Relaxed structures from a DFT study of interstitial Cu at the perfect screw dislocation in Si (Fd-3m)

They can include metastable forms and reference structures, such as a clean host or a free molecule. Learned potentials proposed many of the starting structures, and made any amorphous part.

The defect in the dipole's cell (CuSi576, charge -1), relaxed in r2SCAN:
577
Lattice="20.3435 -18.8596 1.9249 19.8426 18.8596 -1.9245 0 0 15.3992" pbc="T T T"
Si 28.891 9.815 -0.954
Si 13.285 8.968 -0.695
Si 26.656 9.075 -0.733
Si 13.279 6.612 -0.629
Si 15.507 9.769 -0.557
Si 24.414 13.009 -0.575
Si 17.764 5.876 -0.464
Si 24.436 5.93 -0.534
Si 19.982 6.683 -0.453
Si 19.975 9.039 -0.497
Si 22.196 9.844 -0.538
Si 15.508 12.125 -0.525
Si 22.191 12.202 -0.486
Si 17.726 12.93 -0.448
Si 17.792 3.522 -0.322
Si 17.704 15.285 -0.315
Si 19.913 16.104 -0.292
Si 15.736 0.365 -0.028
Si 39.048 0.383 0.019
Si 19.845 18.455 -0.038
Si 13.571 -0.453 0.05
Si 5.594 0.443 0.085
Si 28.769 0.57 0.123
Si 24.645 -3.504 0.39
Si 13.506 -2.811 0.362
Si 5.483 2.787 0.362
Si 34.512 3.465 0.398
Si 26.868 -2.699 0.532
Si 32.29 2.642 0.53
Si 11.321 -3.7 0.646
Si 7.716 3.509 0.609
Si 11.307 -6.019 0.721
Si 7.711 5.885 0.703
Si 29.141 -6.672 0.833
Si 30.014 6.668 0.85
Si 30.021 9.027 0.923
Si 9.055 -6.686 1.045
Si 9.926 6.655 1.048
Si 9.926 9.019 0.965
Si 31.362 -5.921 1.167
Si 31.355 -3.542 1.241
Si 27.75 3.676 1.226
Si 27.763 5.998 1.166
Si 12.161 9.766 1.185
Si 25.546 9.85 1.239
Si 14.41 5.846 1.342
Si 25.546 12.214 1.301
Si 6.764 -2.664 1.379
Si 12.204 2.679 1.35
Si 16.633 6.645 1.436
Si 23.322 6.708 1.403
Si 16.628 9.001 1.385
Si 23.318 9.065 1.371
Si 18.849 9.805 1.428
Si 14.386 12.909 1.387
Si 4.546 -3.487 1.502
Si 33.584 -2.817 1.528
Cu 30.244 -0.661 1.542
Si 25.563 2.796 1.523
Si 14.425 3.488 1.491
Si 21.103 5.904 1.479
Si 18.841 12.159 1.472
Si 21.059 12.967 1.462
Si 10.285 -0.548 1.605
Si 18.916 2.736 1.636
Si 21.127 3.549 1.612
Si 21.03 15.321 1.604
Si 33.436 -0.48 1.859
Si 23.341 -0.381 1.917
Si 2.193 0.416 1.911
Si 12.405 0.355 1.884
Si 18.989 0.385 1.906
Si 25.507 0.442 1.852
Si 35.674 0.355 1.923
Si 16.782 -0.43 1.956
Si 6.674 -0.339 2.031
Si 19.15 -16.124 2.188
Si 21.363 -15.307 2.207
Si 21.282 -3.54 2.207
Si 16.834 -2.783 2.187
Si 21.345 -12.951 2.336
Si 19.089 -6.701 2.339
Si 21.308 -5.894 2.348
Si 14.622 -3.589 2.292
Si 23.494 -2.723 2.253
Si 35.642 2.699 2.276
Si 4.357 3.577 2.287
Si 16.875 -12.224 2.378
Si 23.565 -12.147 2.41
Si 16.873 -9.865 2.427
Si 23.567 -9.788 2.44
Si 19.095 -9.059 2.383
Si 14.632 -5.944 2.422
Si 14.65 -13.029 2.471
Si 25.794 -6.623 2.508
Si 10.155 -2.772 2.513
Si 12.413 -9.09 2.626
Si 25.788 -8.98 2.575
Si 12.417 -6.742 2.632
Si 28.041 -3.481 2.556
Si 31.159 3.478 2.565
Si 28.031 -5.851 2.697
Si 8.812 2.869 2.656
Si 31.149 5.843 2.702
Si 8.709 0.562 2.934
Si 28.894 9.826 2.902
Si 7.936 -5.867 3.036
Si 28.78 0.547 2.959
Si 11.059 5.851 3.04
Si 32.511 -6.742 3.096
Si 28.908 2.862 3.061
Si 26.664 9.07 3.141
Si 7.947 -3.498 3.156
Si 30.231 -2.677 3.153
Si 11.06 3.485 3.183
Si 13.284 6.636 3.226
Si 26.661 6.711 3.152
Si 13.28 8.998 3.157
Si 24.438 5.93 3.325
Si 15.507 9.78 3.294
Si 22.193 9.838 3.31
Si 15.502 12.136 3.325
Si 24.41 12.999 3.264
Si 34.72 -3.598 3.445
Si 17.757 5.868 3.383
Si 19.977 6.676 3.393
Si 19.972 9.033 3.352
Si 22.189 12.195 3.361
Si 17.721 12.939 3.404
Si 36.929 -2.788 3.549
Si 3.396 -2.718 3.483
Si 15.564 2.699 3.473
Si 17.781 3.512 3.522
Si 24.455 3.576 3.45
Si 17.698 15.294 3.538
Si 22.245 2.767 3.558
Si 19.908 16.107 3.563
Si 26.74 -0.372 3.734
Si 3.24 -0.378 3.825
Si 36.862 -0.436 3.793
Si 15.606 0.357 3.83
Si 22.295 0.417 3.83
Si 39.072 0.384 3.839
Si 19.828 18.457 3.833
Si 13.381 -0.459 3.932
Si 20.105 -0.403 3.858
Si 5.405 0.439 3.901
Si 32.477 0.365 3.914
Si 22.491 -16.094 4.105
Si 18.021 -15.35 4.145
Si 17.954 -3.57 4.126
Si 20.166 -2.755 4.104
Si 24.642 -3.497 4.238
Si 13.492 -2.803 4.21
Si 5.47 2.797 4.212
Si 18.001 -12.992 4.282
Si 24.687 -12.928 4.337
Si 20.222 -12.183 4.27
Si 20.219 -9.825 4.31
Si 15.755 -6.728 4.334
Si 22.439 -6.661 4.298
Si 17.974 -5.925 4.258
Si 30.356 -0.518 4.289
Si 34.512 3.489 4.263
Si 13.535 -12.244 4.441
Si 15.755 -9.085 4.368
Si 22.442 -9.02 4.351
Si 24.663 -5.857 4.393
Si 26.865 -2.69 4.361
Si 32.289 2.69 4.416
Si 26.912 -12.146 4.506
Si 13.536 -9.89 4.505
Si 26.916 -9.79 4.516
Si 11.259 -3.525 4.46
Si 7.655 3.686 4.495
Si 11.266 -5.901 4.557
Si 7.671 6.006 4.568
Si 29.155 -6.674 4.682
Si 30.018 6.648 4.694
Si 29.145 -9.035 4.761
Si 9.93 9.031 4.815
Si 30.018 9.012 4.768
Si 9.051 -6.67 4.903
Si 9.923 6.671 4.892
Si 31.401 -5.981 4.992
Si 31.43 -3.647 5.042
Si 27.802 5.88 5.03
Si 27.809 3.501 5.119
Si 12.158 9.789 5.052
Si 25.533 9.87 5.085
Si 6.772 -2.695 5.2
Si 12.214 2.649 5.227
Si 14.409 5.833 5.189
Si 16.628 8.999 5.233
Si 23.314 9.066 5.221
Si 25.532 12.224 5.153
Si 14.386 12.916 5.246
Si 4.552 -3.504 5.339
Si 14.433 3.471 5.345
Si 21.096 5.906 5.328
Si 16.632 6.64 5.285
Si 23.314 6.709 5.253
Si 18.85 9.806 5.276
Si 18.845 12.163 5.318
Si 21.065 12.972 5.31
Si 33.618 -2.803 5.376
Si 25.579 2.78 5.375
Si 8.688 0.532 5.455
Si 18.907 2.736 5.481
Si 21.118 3.551 5.459
Si 21.041 15.328 5.45
Si 33.668 -0.453 5.727
Si 6.568 -0.371 5.736
Si 18.971 0.384 5.729
Si 25.679 0.437 5.677
Si 16.78 -0.434 5.757
Si 23.456 -0.377 5.763
Si 2.193 0.415 5.808
Si 35.83 0.364 5.782
Si 12.301 0.324 5.878
Si 19.158 -16.126 6.032
Si 16.827 -2.785 6.027
Si 21.371 -15.315 6.051
Si 14.617 -3.595 6.136
Si 21.293 -3.532 6.061
Si 23.511 -2.719 6.11
Si 35.672 2.703 6.117
Si 4.354 3.574 6.143
Si 21.351 -12.959 6.183
Si 16.88 -12.213 6.231
Si 19.099 -9.051 6.235
Si 19.094 -6.695 6.192
Si 21.314 -5.888 6.2
Si 14.658 -13.014 6.333
Si 23.571 -12.154 6.259
Si 16.877 -9.855 6.279
Si 23.567 -9.798 6.289
Si 14.631 -5.949 6.263
Si 12.405 -9.09 6.448
Si 25.795 -9.016 6.42
Si 12.407 -6.732 6.434
Si 25.79 -6.654 6.354
Si 28.014 -3.504 6.397
Si 8.819 2.756 6.362
Si 31.124 3.482 6.447
Si 28.016 -5.868 6.539
Si 10.164 -2.882 6.506
Si 31.135 5.85 6.564
Si 28.891 9.814 6.745
Si 10.266 -0.576 6.782
Si 30.395 -0.569 6.78
Si 7.918 -5.863 6.893
Si 30.266 -2.885 6.912
Si 11.042 5.848 6.881
Si 32.504 -6.712 6.979
Si 7.916 -3.498 7.034
Si 11.028 3.48 7.004
Si 26.653 6.721 6.955
Si 13.283 8.972 6.997
Si 26.657 9.071 6.963
Si 28.915 2.751 7.069
Si 13.278 6.615 7.067
Si 15.506 9.771 7.141
Si 24.413 13.01 7.123
Si 17.763 5.875 7.235
Si 24.437 5.925 7.165
Si 19.981 6.683 7.245
Si 19.974 9.039 7.202
Si 22.196 9.845 7.161
Si 15.507 12.128 7.173
Si 22.19 12.203 7.214
Si 34.723 -3.591 7.3
Si 3.415 -2.72 7.324
Si 15.581 2.706 7.33
Si 24.451 3.569 7.294
Si 17.725 12.932 7.253
Si 36.93 -2.784 7.411
Si 22.238 2.765 7.399
Si 17.791 3.521 7.376
Si 17.707 15.287 7.388
Si 19.915 16.105 7.411
Si 32.425 0.325 7.619
Si 22.285 0.413 7.637
Si 13.571 -0.453 7.75
Si 3.366 -0.377 7.683
Si 20.08 -0.405 7.685
Si 26.671 -0.379 7.714
Si 36.881 -0.436 7.689
Si 15.735 0.365 7.671
Si 39.065 0.387 7.714
Si 19.845 18.456 7.665
Si 5.591 0.442 7.784
Si 20.158 -2.754 7.949
Si 22.485 -16.091 7.965
Si 18.038 -15.338 7.99
Si 17.946 -3.565 7.973
Si 28.779 0.545 8.018
Si 18.012 -12.984 8.129
Si 20.23 -12.179 8.116
Si 22.44 -6.664 8.147
Si 17.966 -5.921 8.107
Si 24.649 -3.508 8.092
Si 13.506 -2.812 8.061
Si 5.482 2.786 8.061
Si 34.523 3.475 8.1
Si 24.688 -12.93 8.196
Si 20.223 -9.824 8.157
Si 15.751 -9.082 8.219
Si 22.444 -9.02 8.198
Si 15.747 -6.724 8.185
Si 24.663 -5.865 8.239
Si 26.871 -2.704 8.234
Si 32.306 2.653 8.229
Si 13.524 -12.229 8.295
Si 11.32 -3.701 8.345
Si 7.715 3.508 8.309
Si 26.904 -12.13 8.404
Si 13.523 -9.865 8.353
Si 26.91 -9.78 8.395
Si 11.306 -6.02 8.42
Si 7.71 5.882 8.402
Si 29.149 -6.673 8.532
Si 29.146 -9.036 8.614
Si 30.013 6.672 8.551
Si 30.021 9.03 8.624
Si 9.055 -6.687 8.744
Si 9.925 6.651 8.747
Si 9.926 9.015 8.666
Si 31.37 -5.918 8.871
Si 31.372 -3.551 8.945
Si 27.751 3.685 8.935
Si 27.762 6.005 8.868
Si 12.163 9.756 8.884
Si 25.545 9.853 8.934
Si 12.204 2.679 9.049
Si 14.409 5.846 9.04
Si 25.546 12.216 8.997
Si 6.763 -2.664 9.079
Si 16.632 6.644 9.134
Si 23.323 6.707 9.1
Si 16.627 9 9.083
Si 23.319 9.065 9.068
Si 18.848 9.805 9.127
Si 14.387 12.904 9.089
Si 4.544 -3.486 9.201
Si 33.595 -2.807 9.227
Si 25.566 2.794 9.225
Si 14.425 3.488 9.19
Si 21.103 5.904 9.177
Si 18.841 12.16 9.171
Si 21.058 12.968 9.162
Si 10.285 -0.548 9.304
Si 18.915 2.735 9.335
Si 21.126 3.548 9.311
Si 21.03 15.322 9.306
Si 33.518 -0.463 9.542
Si 25.502 0.435 9.545
Si 23.337 -0.381 9.617
Si 2.193 0.415 9.613
Si 12.405 0.355 9.583
Si 18.988 0.385 9.605
Si 35.727 0.359 9.625
Si 16.781 -0.43 9.655
Si 6.671 -0.339 9.731
Si 19.156 -16.121 9.886
Si 21.367 -15.305 9.906
Si 21.282 -3.54 9.907
Si 16.834 -2.783 9.886
Si 21.347 -12.951 10.035
Si 19.09 -6.7 10.038
Si 21.309 -5.894 10.047
Si 14.622 -3.589 9.991
Si 23.493 -2.723 9.951
Si 35.658 2.704 9.972
Si 4.356 3.575 9.988
Si 16.881 -12.218 10.078
Si 23.565 -12.148 10.109
Si 16.875 -9.861 10.126
Si 23.566 -9.79 10.14
Si 19.097 -9.056 10.082
Si 14.633 -5.944 10.122
Si 14.658 -13.022 10.171
Si 25.791 -6.63 10.209
Si 10.155 -2.772 10.213
Si 12.413 -9.089 10.326
Si 25.786 -8.985 10.275
Si 12.417 -6.74 10.332
Si 28.04 -3.498 10.27
Si 31.158 3.486 10.262
Si 28.028 -5.866 10.395
Si 8.811 2.868 10.356
Si 31.153 5.85 10.401
Si 28.782 0.567 10.514
Si 8.707 0.561 10.632
Si 28.893 9.83 10.602
Si 7.936 -5.867 10.735
Si 11.058 5.849 10.74
Si 32.516 -6.755 10.797
Si 28.909 2.874 10.778
Si 26.657 6.727 10.847
Si 26.661 9.081 10.839
Si 7.947 -3.498 10.855
Si 30.26 -2.794 10.881
Si 11.06 3.483 10.882
Si 13.284 6.631 10.925
Si 13.281 8.991 10.858
Si 24.438 5.934 11.023
Si 19.972 9.032 11.05
Si 15.507 9.775 10.993
Si 22.193 9.838 11.008
Si 15.503 12.13 11.026
Si 24.411 12.998 10.963
Si 34.718 -3.602 11.143
Si 24.455 3.579 11.148
Si 17.757 5.868 11.082
Si 19.977 6.676 11.092
Si 22.189 12.195 11.06
Si 17.721 12.937 11.105
Si 3.396 -2.718 11.184
Si 15.563 2.7 11.172
Si 17.78 3.512 11.222
Si 17.695 15.292 11.241
Si 36.927 -2.789 11.252
Si 22.244 2.77 11.257
Si 19.905 16.106 11.265
Si 26.761 -0.338 11.426
Si 3.238 -0.379 11.527
Si 36.873 -0.437 11.506
Si 15.606 0.358 11.53
Si 22.293 0.421 11.529
Si 19.828 18.456 11.542
Si 13.381 -0.459 11.631
Si 20.104 -0.402 11.558
Si 5.403 0.438 11.603
Si 32.517 0.36 11.574
Si 39.078 0.383 11.55
Si 30.404 -0.57 11.741
Si 22.49 -16.094 11.805
Si 18.031 -15.344 11.845
Si 17.954 -3.568 11.826
Si 20.166 -2.754 11.803
Si 24.64 -3.488 11.937
Si 13.492 -2.803 11.91
Si 5.468 2.796 11.913
Si 18.007 -12.987 11.981
Si 24.685 -12.931 12.037
Si 20.227 -12.179 11.97
Si 20.221 -9.822 12.01
Si 15.757 -6.726 12.034
Si 22.439 -6.658 11.997
Si 17.975 -5.923 11.958
Si 34.523 3.49 11.957
Si 13.539 -12.239 12.14
Si 15.758 -9.082 12.067
Si 22.444 -9.017 12.05
Si 24.662 -5.851 12.091
Si 26.859 -2.666 12.051
Si 32.303 2.685 12.097
Si 26.909 -12.152 12.206
Si 13.539 -9.886 12.205
Si 26.91 -9.797 12.217
Si 11.26 -3.524 12.16
Si 7.654 3.684 12.195
Si 11.266 -5.899 12.256
Si 7.669 6.003 12.268
Si 29.147 -6.689 12.385
Si 30.02 6.655 12.391
Si 29.14 -9.047 12.461
Si 9.929 9.025 12.517
Si 30.02 9.018 12.467
Si 9.051 -6.667 12.602
Si 9.922 6.667 12.593
Si 31.401 -6.03 12.704
Si 27.797 5.907 12.724
Si 31.415 -3.712 12.764
Si 27.801 3.54 12.802
Si 12.161 9.77 12.758
Si 25.532 9.873 12.786
Si 6.773 -2.695 12.9
Si 12.214 2.649 12.927
Si 14.409 5.832 12.891
Si 16.629 8.997 12.933
Si 23.313 9.068 12.92
Si 25.532 12.226 12.853
Si 14.386 12.905 12.947
Si 4.553 -3.504 13.039
Si 14.433 3.47 13.045
Si 21.096 5.908 13.027
Si 16.633 6.639 12.986
Si 23.313 6.711 12.952
Si 18.851 9.804 12.975
Si 18.847 12.161 13.018
Si 21.066 12.97 13.01
Si 33.598 -2.832 13.074
Si 25.579 2.793 13.075
Si 21.042 15.327 13.15
Si 8.689 0.532 13.154
Si 18.907 2.737 13.181
Si 21.118 3.553 13.158
Si 33.637 -0.483 13.426
Si 6.569 -0.371 13.436
Si 18.971 0.385 13.43
Si 25.682 0.45 13.367
Si 16.78 -0.433 13.458
Si 23.459 -0.369 13.461
Si 2.193 0.413 13.513
Si 35.804 0.352 13.488
Si 12.302 0.324 13.578
Si 19.16 -16.126 13.734
Si 16.828 -2.784 13.726
Si 21.372 -15.316 13.753
Si 14.617 -3.593 13.836
Si 21.293 -3.529 13.76
Si 23.509 -2.712 13.808
Si 35.666 2.695 13.817
Si 4.353 3.574 13.844
Si 21.351 -12.959 13.884
Si 16.883 -12.211 13.93
Si 19.1 -9.05 13.935
Si 19.095 -6.693 13.892
Si 21.315 -5.885 13.9
Si 14.661 -13.013 14.03
Si 23.57 -12.155 13.959
Si 16.878 -9.854 13.979
Si 23.564 -9.799 13.989
Si 14.633 -5.948 13.962
Si 12.407 -9.086 14.147
Si 25.791 -9.018 14.119
Si 12.409 -6.729 14.134
Si 25.784 -6.655 14.053
Si 27.995 -3.507 14.09
Si 8.82 2.755 14.062
Si 31.143 3.488 14.132
Si 28.008 -5.872 14.238
Si 10.165 -2.882 14.206
Si 30.337 -0.587 14.254
Si 31.141 5.856 14.259
Si 10.267 -0.576 14.483
Si 7.919 -5.862 14.593
Si 30.244 -2.894 14.595
Si 11.042 5.847 14.583
Si 32.508 -6.736 14.689
Si 7.917 -3.497 14.734
Si 28.925 2.799 14.731
Si 11.029 3.479 14.704
Si 26.65 6.727 14.657
Si 34.71 -3.603 15.002
Si 3.416 -2.72 15.025
Si 15.581 2.706 15.031
Si 24.449 3.576 14.993
Si 36.918 -2.789 15.112
Si 22.237 2.769 15.098
Si 32.331 0.308 15.301
Si 22.288 0.417 15.337
Si 3.371 -0.377 15.385
Si 20.082 -0.403 15.386
Si 26.656 -0.374 15.413
Si 36.856 -0.441 15.398
Si 20.159 -2.753 15.649
Si 22.484 -16.092 15.667
Si 18.033 -15.343 15.691
Si 17.946 -3.563 15.673
Si 18.009 -12.988 15.829
Si 20.228 -12.181 15.816
Si 22.439 -6.662 15.848
Si 17.967 -5.92 15.807
Si 24.688 -12.93 15.896
Si 20.222 -9.825 15.858
Si 15.752 -9.08 15.918
Si 22.444 -9.019 15.899
Si 15.748 -6.723 15.885
Si 24.662 -5.863 15.939
Si 13.528 -12.225 15.991
Si 26.904 -12.131 16.104
Si 13.525 -9.862 16.052
Si 26.909 -9.78 16.094
Si 29.144 -9.036 16.313
